Relaxed point defects in CaLaAl3O7 (P21)

Each is one defect in a periodic cell, named by the atoms that it adds and removes. Nearby atoms may have rearranged, and its site needn't be the most stable one. Unless it was free, the lattice is the bulk crystal's, which may come from another functional.

One O vacancy (Al24Ca8La8O55, charge -1, atomic moments summing to 0.4 μB), loosely relaxed in HSE06:
95
Lattice="0.0742 -7.8075 -7.7961 -0.0742 -7.8075 7.7961 -10.2414 0 -7.8347" pbc="T T T"
Ca -10.077 -7.761 -12.424
Ca -10.201 -11.603 -10.952
Al -7.815 -6.275 -10.996
O -6.086 -6.322 -10.824
O -8.611 -7.765 -10.431
O -3.457 -7.796 -10.347
O -8.574 -5.097 -9.924
Al -7.678 -9.11 -9.765
O -8.749 -10.397 -9.2
O -8.648 -2.516 -8.938
Al -7.873 -4.07 -8.705
Al -7.828 -11.833 -8.56
La -5.123 -6.453 -8.556
O -6.144 -4.132 -8.612
O -6.664 -8.504 -8.438
O -8.723 -4.593 -7.223
O -3.551 -4.593 -7.202
La -10.126 -10.352 -7.08
La -5.162 -10.394 -7.075
La -10.232 -2.562 -7.063
O -9.189 -8.008 -7
O -4.048 -8.042 -7.012
O -9.194 -0.247 -7.013
Al -7.458 -8.005 -6.926
Al -2.32 -7.998 -6.909
O -6.712 -6.424 -6.702
O -1.528 -6.449 -6.671
Al -7.772 -12.873 -6.068
Al -7.682 -5.189 -5.918
Al -2.515 -5.213 -5.915
O -6.729 -1.155 -5.763
O -6.721 -8.952 -5.661
O -1.595 -9.008 -5.691
O -6.705 -3.857 -5.298
O -6.694 -11.728 -5.196
O -8.623 -13.75 -4.758
O -9.239 -10.221 -4.78
O -4.075 -10.244 -4.786
O -9.212 -2.393 -4.82
O -4.065 -2.407 -4.816
Al -7.5 -10.222 -4.717
Al -2.344 -10.237 -4.679
O -3.442 -6.042 -4.693
Al -7.482 -2.364 -4.735
Ca -10.144 -7.793 -4.566
O -8.609 -5.936 -4.64
Ca -4.985 -7.854 -4.523
Ca -5.242 -11.746 -3.308
Ca -0.074 -3.924 -3.292
Ca -5.24 -3.885 -3.245
O -6.732 -2.022 -3.195
Al -2.729 -14.123 -3.116
O -6.785 -9.939 -3.136
O -1.626 -9.943 -3.112
Al -7.882 -6.302 -3.089
Al -2.723 -6.319 -3.13
O -1.639 -2.125 -3.123
O -6.149 -6.356 -3.042
O -0.993 -6.318 -3.02
O -8.689 -7.81 -2.602
O -3.506 -7.802 -2.557
O -3.487 -12.921 -2.082
O -3.48 -5.115 -2.108
O -8.606 -5.169 -1.954
Al -7.721 -9.113 -1.925
Al -2.541 -9.108 -1.889
Al -2.578 -1.316 -1.896
O -3.599 -2.533 -1.159
O -3.533 -10.327 -1.114
O -6.148 -4.135 -0.99
Al -2.765 -11.887 -0.88
Al -2.805 -4.073 -0.89
La -0.034 -14.298 -0.763
O -1.034 -11.968 -0.802
La -5.187 -6.437 -0.786
La -0.012 -6.436 -0.754
O -1.074 -4.136 -0.799
O -6.694 -8.475 -0.636
O -1.503 -8.47 -0.614
O -1.547 -0.731 -0.586
O -3.645 -4.605 0.589
La -5.131 -10.34 0.726
O -4.08 -8.036 0.79
Al -7.538 -7.928 0.839
Al -2.349 -7.98 0.876
O -6.804 -6.349 1.041
O -1.584 -6.421 1.127
Al -2.594 -5.201 1.882
O -1.632 -9.011 2.082
O -1.618 -3.887 2.519
O -1.629 -11.711 2.554
Al -2.409 -10.216 3.097
O -3.522 -6.014 3.118
Ca -5.08 -7.833 3.281
O -1.078 -6.368 4.795

One O vacancy (Al24Ca8La8O55, charge -2, atomic moments summing to 0.7 μB), loosely relaxed in HSE06:
95
Lattice="0.0742 -7.8075 -7.7961 -0.0742 -7.8075 7.7961 -10.2414 0 -7.8347" pbc="T T T"
Ca -10.086 -7.752 -12.444
Al -7.831 -6.27 -11.002
O -6.103 -6.288 -10.834
O -8.602 -7.775 -10.435
O -3.463 -7.772 -10.333
O -8.592 -5.095 -9.927
Al -7.685 -9.133 -9.754
O -8.734 -10.399 -9.119
O -8.648 -2.511 -8.951
Al -7.879 -4.068 -8.713
La -10.158 -14.278 -8.572
Al -7.837 -11.922 -8.582
La -5.105 -6.463 -8.591
O -6.15 -4.128 -8.635
O -6.645 -8.519 -8.449
O -8.723 -4.594 -7.23
O -3.543 -4.612 -7.21
La -10.13 -10.354 -7.086
La -5.162 -10.374 -7.088
La -10.23 -2.549 -7.056
O -9.185 -8.008 -7.05
O -4.027 -8.022 -7.03
Al -7.457 -8.004 -6.949
Al -2.295 -7.977 -6.928
O -9.201 -0.29 -6.916
O -6.702 -6.424 -6.757
O -1.491 -6.443 -6.64
Al -7.684 -12.936 -6.066
Al -7.684 -5.223 -5.938
Al -2.506 -5.214 -5.912
O -6.767 -1.229 -5.792
O -1.602 -9.002 -5.701
O -6.722 -8.937 -5.673
O -6.726 -3.901 -5.286
O -6.69 -11.711 -5.19
O -8.643 -13.729 -4.761
O -9.242 -10.188 -4.757
O -4.09 -10.22 -4.793
O -4.076 -2.456 -4.839
O -9.243 -2.435 -4.806
Al -7.503 -10.207 -4.724
Al -2.361 -10.218 -4.689
O -8.577 -6.055 -4.699
O -3.449 -6.035 -4.693
Al -7.511 -2.405 -4.734
Ca -10.151 -7.824 -4.532
Ca -4.996 -7.843 -4.521
Ca -5.251 -11.715 -3.291
Ca -5.263 -3.896 -3.262
Ca -0.079 -3.908 -3.296
O -6.775 -2.069 -3.191
Al -2.716 -14.117 -3.114
Ca -0.012 -11.595 -3.112
O -6.781 -9.905 -3.144
O -1.655 -9.916 -3.12
Al -7.886 -6.297 -3.103
O -6.151 -6.341 -3.06
Al -2.745 -6.313 -3.122
O -1.649 -2.103 -3.135
O -1.013 -6.319 -3.017
O -8.686 -7.802 -2.586
O -3.538 -7.798 -2.565
O -3.488 -12.898 -2.102
O -3.503 -5.107 -2.105
O -8.654 -5.047 -2.136
Al -7.708 -9.096 -1.909
Al -2.573 -9.097 -1.89
Al -2.575 -1.291 -1.896
O -3.59 -2.515 -1.154
O -3.554 -10.326 -1.119
O -6.145 -4.122 -0.984
Al -2.768 -11.881 -0.883
Al -2.816 -4.066 -0.893
O -1.041 -11.929 -0.814
La -5.255 -6.425 -0.769
La -0.026 -6.442 -0.76
O -1.082 -4.134 -0.811
O -6.663 -8.513 -0.605
O -1.529 -8.452 -0.626
O -1.522 -0.723 -0.594
O -3.653 -4.582 0.593
La -5.148 -10.342 0.737
O -4.087 -8.037 0.803
Al -7.535 -7.889 0.848
Al -2.359 -7.974 0.873
O -1.595 -6.411 1.12
O -6.583 -6.467 1.388
Al -2.595 -5.184 1.875
O -1.643 -9.009 2.074
O -1.629 -3.869 2.518
O -1.629 -11.709 2.564
Al -2.425 -10.213 3.088
Ca -5.168 -7.661 3.105
O -3.511 -5.989 3.119
O -1.066 -6.359 4.784
